Relaxed crystal structures

Ca2Sn3O8 (C2/m), relaxed in HSE06:
{"group": "C2/m", "cell": {"a": 11.36, "b": 6.34, "c": 5.331, "beta": 110.43}, "sites": [["Ca", "4i", 0.2807, 0, 0.8456], ["Sn", "2a", 0, 0, 0], ["Sn", "4h", 0, 0.2617, 0.5], ["O", "4i", 0.1004, 0, 0.4122], ["O", "4i", 0.3931, 0, 0.56], ["O", "8j", 0.1083, 0.2201, 0.8956]]}

CaY2O4 (Fd-3m), relaxed in HSEsol:
{"group": "Fd-3m", "origin": 2, "cell": {"a": 9.516}, "sites": [["Ca", "8a", 0.125, 0.125, 0.125], ["Y", "16d", 0.5, 0.5, 0.5], ["O", "32e", 0.2631, 0.2631, 0.2631]]}
